Relaxed crystal structures

AgSbSO2F6 (P21/c), relaxed in r2SCAN:
{"group": "P2_1/c", "cell": {"a": 7.535, "b": 8.099, "c": 13.231, "beta": 123.58}, "sites": [["Ag", "4e", 0.2068, 0.2426, 0.4666], ["Sb", "4e", 0.132, 0.7407, 0.3742], ["S", "4e", 0.5019, 0.575, 0.7259], ["O", "4e", 0.3639, 0.0459, 0.6449], ["O", "4e", 0.4174, 0.0707, 0.1508], ["F", "4e", 0.0789, 0.6925, 0.4958], ["F", "4e", 0.0698, 0.5344, 0.881], ["F", "4e", 0.1588, 0.2008, 0.2479], ["F", "4e", 0.1745, 0.714, 0.7481], ["F", "4e", 0.2005, 0.5146, 0.3747], ["F", "4e", 0.4245, 0.7188, 0.9928]]}

Au(SO2)(AsF6) (P21/c), relaxed in r2SCAN:
{"group": "P2_1/c", "cell": {"a": 7.551, "b": 9.078, "c": 13.226, "beta": 126.98}, "sites": [["Au", "4e", 0.1444, 0.0753, 0.4803], ["As", "4e", 0.1895, 0.7328, 0.3729], ["S", "4e", 0.5853, 0.7753, 0.7703], ["O", "4e", 0.505, -0.0782, 0.728], ["O", "4e", 0.2748, 0.2385, 0.0902], ["F", "4e", 0.1807, 0.6844, 0.4959], ["F", "4e", 0.0264, 0.6017, 0.8515], ["F", "4e", 0.0683, 0.1515, 0.2347], ["F", "4e", 0.1866, 0.7032, 0.7484], ["F", "4e", 0.33, 0.578, 0.3869], ["F", "4e", 0.4272, 0.6654, 0.9772]]}

Ag(SO2)(AsF6) (P21/c), relaxed in r2SCAN:
{"group": "P2_1/c", "cell": {"a": 7.369, "b": 8.011, "c": 12.819, "beta": 123.18}, "sites": [["Ag", "4e", 0.1941, 0.2403, 0.4628], ["As", "4e", 0.1424, 0.7387, 0.3748], ["S", "4e", 0.5126, 0.5669, 0.7253], ["O", "4e", 0.3504, 0.0391, 0.6419], ["O", "4e", 0.4016, 0.0787, 0.1509], ["F", "4e", 0.0947, 0.6968, 0.4913], ["F", "4e", 0.0861, 0.5519, 0.8787], ["F", "4e", 0.1301, 0.2025, 0.239], ["F", "4e", 0.1842, 0.7225, 0.755], ["F", "4e", 0.2019, 0.5279, 0.3737], ["F", "4e", 0.4158, 0.7247, 0.9857]]}

AgSbSeO2F6 (P21/c), relaxed in r2SCAN:
{"group": "P2_1/c", "cell": {"a": 7.633, "b": 8.032, "c": 13.386, "beta": 123.71}, "sites": [["Ag", "4e", 0.2076, 0.252, 0.4724], ["Sb", "4e", 0.1351, 0.7454, 0.3728], ["Se", "4e", 0.5003, 0.6018, 0.7237], ["O", "4e", 0.3472, 0.0558, 0.6351], ["O", "4e", 0.4148, 0.0714, 0.1493], ["F", "4e", 0.0861, 0.6956, 0.4942], ["F", "4e", 0.0783, 0.5275, 0.88], ["F", "4e", 0.1544, 0.209, 0.2477], ["F", "4e", 0.1773, 0.7092, 0.7478], ["F", "4e", 0.1959, 0.5166, 0.3702], ["F", "4e", 0.4252, 0.7199, 0.9916]]}

AuSbSO2F6 (P21/c), relaxed in r2SCAN:
{"group": "P2_1/c", "cell": {"a": 7.708, "b": 8.635, "c": 13.559, "beta": 125.6}, "sites": [["Au", "4e", 0.1547, 0.0799, 0.4912], ["Sb", "4e", 0.2057, 0.7012, 0.3791], ["S", "4e", 0.597, 0.7777, 0.7639], ["O", "4e", 0.5059, -0.0726, 0.7178], ["O", "4e", 0.2771, 0.2291, 0.102], ["F", "4e", 0.191, 0.644, 0.5077], ["F", "4e", 0.0564, 0.605, 0.8684], ["F", "4e", 0.0775, 0.1309, 0.236], ["F", "4e", 0.2142, 0.7225, 0.7514], ["F", "4e", 0.3241, 0.5132, 0.3771], ["F", "4e", 0.4659, 0.6965, 0.9909]]}

AgSbTeO2F6 (P21/c), relaxed in r2SCAN:
{"group": "P2_1/c", "cell": {"a": 10.281, "b": 4.675, "c": 16.112, "beta": 118.58}, "sites": [["Ag", "4e", -0.151, 0.4443, 0.336], ["Sb", "4e", 0.2094, 0.8692, 0.4321], ["Te", "4e", 0.5699, 0.6043, 0.6998], ["O", "4e", 0.2459, 0.0434, 0.7036], ["O", "4e", 0.448, 0.0099, 0.2601], ["F", "4e", 0.1403, 0.6902, 0.5094], ["F", "4e", 0.0873, 0.313, 0.9169], ["F", "4e", -0.0542, 0.2026, 0.1779], ["F", "4e", 0.2788, 0.4599, 0.8519], ["F", "4e", 0.335, 0.5574, 0.4459], ["F", "4e", 0.3674, 0.4667, 1.0409]]}
